Relaxed surfaces of Cs2PbC14Bi6 (Pm)

Miller indices refer to the conventional cell with roughly a = 6.5 Å, b = 14.4 Å, c = 6.5 Å, beta = 119.8°. A slab's termination, or an adsorbate's site, needn't be the most stable one. Unless it was free, the lattice is the bulk crystal's, which may come from another functional.

A (010) slab (6 Bi, 14 C, 2 Cs and 1 Pb atoms), relaxed in r2SCAN+rVV10 with the first 4 atoms held:
23
Lattice="6.5242 0 0 -3.2439 5.6636 0 0 0 27.716" pbc="T T F"
Pb 0.43 0.771 12.295
Bi 4.667 2.987 13.8
Bi 0.262 5.496 13.8
Bi 1.629 2.804 14.373
Cs 0.029 0.025 8.376
Bi 1.642 2.833 10.229
Bi 4.703 2.959 10.784
Bi 0.227 5.532 10.784
Cs 0.001 0.047 16.433
C 1.51 0.043 19.573
C 5.238 0.583 19.577
C 3.841 0.852 19.562
C 1.049 1.392 19.568
C -0.35 1.662 19.569
C 3.38 2.201 19.561
C 1.984 2.47 19.562
C -0.811 3.011 19.56
C 4.316 3.278 19.565
C 1.521 3.818 19.567
C 0.124 4.088 19.561
C 3.855 4.627 19.582
C 2.456 4.896 19.585
C -0.336 5.437 19.562

A (010) slab (12 Bi, 28 C, 4 Cs and 2 Pb atoms), relaxed in r2SCAN+rVV10 with the first 10 atoms held:
46
Lattice="6.5268 0 0 -0.0417 11.3226 0 0 0 30.8423" pbc="T T F"
Pb 3.698 4.905 12.295
Pb 0.414 10.566 12.295
Bi 3.515 0.127 13.8
Bi 1.355 2.702 13.8
Bi 0.231 5.788 13.8
Bi 4.598 8.364 13.8
Bi 4.866 2.854 14.373
Bi 1.582 8.515 14.373
Cs 3.261 5.646 16.4
Cs -0.023 11.307 16.4
Cs -0.025 11.3 8.282
Bi 4.816 2.925 10.135
Bi 1.642 8.487 10.195
Bi 3.503 0.186 10.777
Bi 1.327 2.733 10.782
Bi 0.24 5.816 10.775
Bi 4.627 8.339 10.777
C 3.247 1.66 19.544
C 1.847 1.93 19.546
C 5.576 2.47 19.545
C 4.175 2.737 19.532
C 1.374 3.277 19.531
C 6.503 3.548 19.534
C 3.705 4.084 19.506
C 2.302 4.355 19.511
C 6.034 4.896 19.525
C 4.636 5.167 19.512
C 1.83 5.708 19.524
C 0.432 5.979 19.531
C 4.164 6.52 19.529
C 2.761 6.791 19.536
C 6.49 7.328 19.539
C 5.092 7.599 19.54
C 2.29 8.138 19.547
C 0.89 8.405 19.547
C 4.619 8.945 19.548
C 5.117 0.046 19.565
C 3.717 0.315 19.554
C 0.92 0.853 19.568
C 6.045 1.124 19.568
C 3.219 9.215 19.55
C 0.421 9.751 19.559
C 5.546 10.021 19.56
C 2.749 10.559 19.554
C 1.349 10.828 19.564
Cs 3.307 5.32 22.441

A (13-1) slab (18 Bi, 42 C, 6 Cs and 3 Pb atoms), relaxed in r2SCAN+rVV10 with the first 23 atoms held:
69
Lattice="6.545 0 0 -3.2645 22.2714 0 0 0 27.0279" pbc="T T F"
C 5.15 2.042 11.856
Bi 1.654 10.775 11.928
C 0.005 1.837 12.031
Cs 0.023 6.732 11.962
Bi 4.887 10.337 12.303
C 2.809 1.43 12.378
C 4.214 1.225 12.553
C 0.471 0.815 12.903
Bi -0.027 15.031 13.006
C 1.871 0.612 13.077
C 4.683 0.201 13.428
Bi 3.243 8.038 13.511
C 2.818 22.268 13.602
C -0.925 21.858 13.952
C 0.479 21.653 14.127
Bi 1.654 12.73 14.218
Cs 3.298 16.357 14.539
C 3.284 21.246 14.475
Bi -1.658 12.291 14.592
C -1.861 21.042 14.65
C 0.946 20.631 15
Pb 0.883 9.403 15.079
C 2.348 20.43 15.172
Cs 5.038 8.905 8.245
Bi -1.217 15.017 8.23
C 1.939 6.418 8.536
C 3.157 6.213 8.653
Bi 1.807 15.021 8.738
C -0.525 5.932 8.888
Bi 3.193 18.784 8.893
C 0.833 5.668 9.023
C 3.766 5.179 9.385
C 5.165 4.995 9.508
Bi 0.276 12.52 9.478
C 1.388 4.552 9.819
C 2.795 4.341 9.996
C 5.615 3.902 10.313
C 0.467 3.694 10.479
Bi -1.519 17.052 10.502
Cs 0.034 20.749 10.609
C 3.272 3.277 10.827
C 4.675 3.071 10.993
Bi 1.925 17.011 10.997
Pb 4.425 13.638 11.197
C 0.938 2.654 11.339
C 2.339 2.453 11.509
C -1.391 20.019 15.517
Bi 4.95 6.193 15.584
C 0.009 19.812 15.682
Cs 3.135 2.348 15.815
C 2.816 19.402 16.036
Bi 1.704 6.084 16.184
C -2.324 19.197 16.202
C 0.476 18.747 16.506
C 1.872 18.549 16.683
Bi 3.161 10.589 16.862
C -1.85 18.11 17.003
C -0.445 17.86 17.12
C 2.32 17.426 17.445
Bi -0.177 4.03 17.468
C 3.72 17.247 17.587
Bi 5.189 8.4 17.697
C 0.099 16.69 17.818
C 1.456 16.44 17.955
C -2.215 16.143 18.196
Bi 1.722 8.278 18.319
C -1 15.89 18.282
Cs 0.948 13.507 18.468
Pb 4.002 5.621 18.65

A (11-1) slab (18 Bi, 42 C, 6 Cs and 3 Pb atoms), relaxed in r2SCAN+rVV10 with the first 33 atoms held:
69
Lattice="6.545 0 0 -3.2698 15.5251 0 0 0 32.7109" pbc="T T F"
C -0.466 3.122 13
Cs 3.293 15.246 13.114
C 0.939 3.024 13.251
Bi 1.649 9.093 13.449
C 3.741 2.828 13.753
C 5.141 2.73 14.003
Bi -1.663 8.884 13.986
C 1.407 2.534 14.506
Bi 1.649 11.897 14.544
C 2.807 2.436 14.756
Bi -1.663 11.688 15.081
C 5.609 2.24 15.258
Cs 0.018 5.545 15.388
C 0.469 2.142 15.509
C 3.273 1.948 16.007
Bi 3.238 7.428 16.137
C 4.674 1.85 16.258
C 0.935 1.654 16.761
Pb 0.878 9.372 16.875
C 2.338 1.557 17.007
C 5.144 1.361 17.51
Bi 3.238 11.301 17.648
C -0.001 1.263 17.761
C 2.804 1.069 18.259
Cs 0.018 13.193 18.373
C 4.209 0.971 18.51
Bi 4.919 7.04 18.708
C 0.465 0.775 19.012
Bi 1.607 6.831 19.245
C 1.865 0.677 19.262
C 4.677 0.481 19.765
Bi -1.626 9.844 19.803
C 6.077 0.383 20.015
Bi -1.253 10.939 8.257
Cs 2.689 6.979 8.381
Bi 1.766 10.806 8.82
Bi -1.311 13.771 9.318
C 4.747 4.931 9.535
C -0.584 4.781 9.755
Bi 1.703 13.642 9.815
C 2.295 4.617 10.102
C 3.651 4.475 10.346
Bi -0.062 9.282 10.659
C 0.031 4.183 10.861
C 1.429 4.08 11.067
Pb -2.344 11.31 11.437
C 4.195 3.838 11.548
C 5.603 3.707 11.784
Bi -0.059 13.349 12.215
C 1.88 3.471 12.276
C 3.275 3.366 12.518
Bi 1.695 9.628 20.322
C 2.333 0.128 20.493
C 3.74 0.021 20.734
Bi -0.164 5.288 21.103
C 3.272 15.311 21.224
Cs 3.132 3.291 21.329
C -1.878 15.176 21.454
C 0.943 14.921 21.931
C 2.351 14.793 22.17
C -1.43 14.5 22.63
Bi -0.011 9.557 22.758
C -0.031 14.396 22.83
Pb -1.185 6.958 23.251
C 2.894 14.096 23.339
C -2.294 13.911 23.569
C 0.585 13.762 23.912
C 1.799 13.612 24.129
Cs 3.595 11.157 24.646

A (11-1) slab (24 Bi, 56 C, 8 Cs and 4 Pb atoms), relaxed in r2SCAN+rVV10 with the first 31 atoms held:
92
Lattice="6.545 0 0 -3.2698 15.5251 0 0 0 37.97" pbc="T T F"
Cs 0.018 5.545 15.388
C 0.469 2.142 15.509
C 3.273 1.948 16.007
Bi 3.238 7.428 16.137
C 4.674 1.85 16.258
C 0.935 1.654 16.761
Pb 0.878 9.372 16.875
C 2.338 1.557 17.007
C 5.144 1.361 17.51
Bi 3.238 11.301 17.648
C -0.001 1.263 17.761
C 2.804 1.069 18.259
Cs 0.018 13.193 18.373
C 4.209 0.971 18.51
Bi 4.919 7.04 18.708
C 0.465 0.775 19.012
Bi 1.607 6.831 19.245
C 1.865 0.677 19.262
C 4.677 0.481 19.765
Bi -1.626 9.844 19.803
C 6.077 0.383 20.015
Bi 1.607 9.635 20.34
C 2.334 0.187 20.517
Cs 3.287 3.492 20.647
C 3.739 0.089 20.768
C 3.273 15.42 21.266
Bi -0.037 5.375 21.396
C -1.871 15.322 21.517
C 0.935 15.126 22.02
Pb 4.147 7.319 22.134
C 2.338 15.029 22.266
Cs 2.684 7.061 8.281
Bi -1.158 10.955 8.261
Bi 1.862 10.86 8.853
Bi -1.25 13.76 9.35
C 4.743 5.231 9.69
C -0.587 5.08 9.908
Bi 1.761 13.683 9.853
C 2.291 4.897 10.246
C 3.647 4.745 10.483
Bi 0.048 9.276 10.661
C 0.026 4.433 10.987
C 1.425 4.319 11.185
Pb -2.257 11.288 11.433
C 4.191 4.049 11.652
C 5.599 3.909 11.883
Bi 0.023 13.309 12.279
C 1.877 3.641 12.357
C 3.273 3.521 12.592
C -0.471 3.249 13.062
Cs -3.193 15.303 13.069
C 0.936 3.132 13.299
Bi 1.812 9.01 13.403
C 3.74 2.907 13.793
C 5.14 2.784 14.029
Bi -1.636 8.869 14.032
C 1.405 2.564 14.521
Bi 1.761 11.764 14.51
C 2.809 2.464 14.766
Bi -1.66 11.691 15.093
C 5.61 2.245 15.263
C -1.404 14.809 22.755
Bi 0.033 9.134 22.958
C -0.005 14.704 23.001
C 2.803 14.48 23.49
C -2.342 14.366 23.729
Bi 1.45 6.303 23.872
Bi 4.283 4.311 24.132
C 0.46 14.123 24.212
C 1.866 13.996 24.444
C -1.874 13.757 24.924
Bi 1.628 3.295 25.05
Cs 3.234 9.901 25.136
C -0.475 13.624 25.155
C 2.332 13.344 25.621
C 3.737 13.225 25.855
Bi -1.183 6.139 26.248
C -0.009 12.91 26.3
Cs 4.971 1.234 26.483
C 1.386 12.761 26.522
C -2.336 12.482 26.986
C -0.929 12.295 27.188
C 1.832 11.958 27.618
Bi 2.881 6.945 27.795
C 3.232 11.856 27.817
Pb 1.679 4.155 28.008
C -0.385 11.439 28.25
C 0.969 11.228 28.457
C 3.845 11.061 28.792
Bi 4.7 4.766 28.876
C -1.486 10.872 28.978
Cs 0.238 8.592 29.922

A (131) slab (24 Bi, 56 C, 8 Cs and 4 Pb atoms), relaxed in r2SCAN+rVV10 with the first 34 atoms held:
92
Lattice="11.2912 0 0 5.641 17.4797 0 0 0 27.2148" pbc="T T F"
C 4.577 0.991 11.671
C 8.345 0.99 11.673
Pb 5.662 9.632 11.817
C 7.002 0.728 12.059
C 10.762 0.727 12.06
Bi 11.288 11.864 12.23
C 1.891 0.465 12.446
C 9.419 0.465 12.447
Bi 5.644 6.586 12.603
C 0.548 0.203 12.832
C 4.309 0.202 12.833
C 8.606 17.42 13.22
C 12.374 17.418 13.222
Bi 8.753 10.445 13.3
Bi 13.822 10.467 13.267
Cs 5.656 13.511 13.411
C 11.027 17.155 13.61
C 14.791 17.158 13.605
C 5.922 16.896 13.991
C 13.448 16.893 13.995
Cs 5.659 3.043 14.215
Bi 3.108 6.116 14.316
Bi 8.178 6.138 14.284
C 8.342 16.632 14.38
C 15.866 16.633 14.379
Pb 11.31 7.794 14.525
C 6.998 16.37 14.767
C 10.759 16.369 14.768
Bi 5.644 10.026 14.938
C 9.416 16.107 15.154
C 13.179 16.107 15.154
Bi 11.291 4.748 15.311
C 11.836 15.845 15.54
C 15.597 15.844 15.541
Cs 4.53 5.537 8.269
C 9.109 3.395 8.453
C 7.922 3.17 8.745
C 11.629 3.423 8.796
Bi 14.171 10.069 8.845
Bi 8.383 10.106 8.854
C 10.329 2.977 9.036
Pb 11.294 11.711 9.099
C 2.714 3.301 9.348
Bi 5.66 11.795 9.449
C 5.125 2.845 9.533
C 1.385 2.834 9.553
Bi 11.323 8.7 9.606
C 7.508 2.364 9.815
C 3.787 2.562 9.93
C 6.156 2.136 10.191
C 9.976 2.089 10.156
Cs 11.267 15.524 10.394
C 8.622 1.81 10.533
C 1.098 1.854 10.578
Bi 8.375 12.485 10.692
Bi 14.187 12.452 10.717
C 11.045 1.545 10.924
C 3.507 1.583 10.956
C 2.165 1.285 11.321
C 5.921 1.271 11.303
Bi 2.697 8.17 11.317
Bi 8.564 8.185 11.309
Cs 11.289 5.156 11.357
C 6.723 15.54 15.893
C 14.256 15.572 15.915
Bi 3.098 8.588 16.103
Bi 8.217 8.624 16.062
Cs 11.449 11.615 16.296
C 5.375 15.249 16.265
C 9.134 15.278 16.278
C 7.795 14.943 16.606
C 11.555 15.069 16.709
Pb 5.68 6.426 16.769
Bi 2.8 4.216 16.87
Bi 8.498 4.236 16.854
Cs 11.283 1.153 17.097
C 14.022 14.735 17.051
C 10.199 14.76 17.066
C 5.095 14.263 17.292
C 12.671 14.564 17.462
C 7.513 13.935 17.601
C 15.045 14.002 17.699
Bi 11.292 7.999 17.761
C 6.172 13.519 17.85
C 9.847 13.865 18.175
Bi 5.644 3.958 18.409
C 8.56 13.335 18.366
Bi 2.587 6.599 18.626
Bi 8.708 6.599 18.627
C 12.234 13.822 18.569
C 11.054 13.547 18.853
Cs 6.667 10.969 19.307
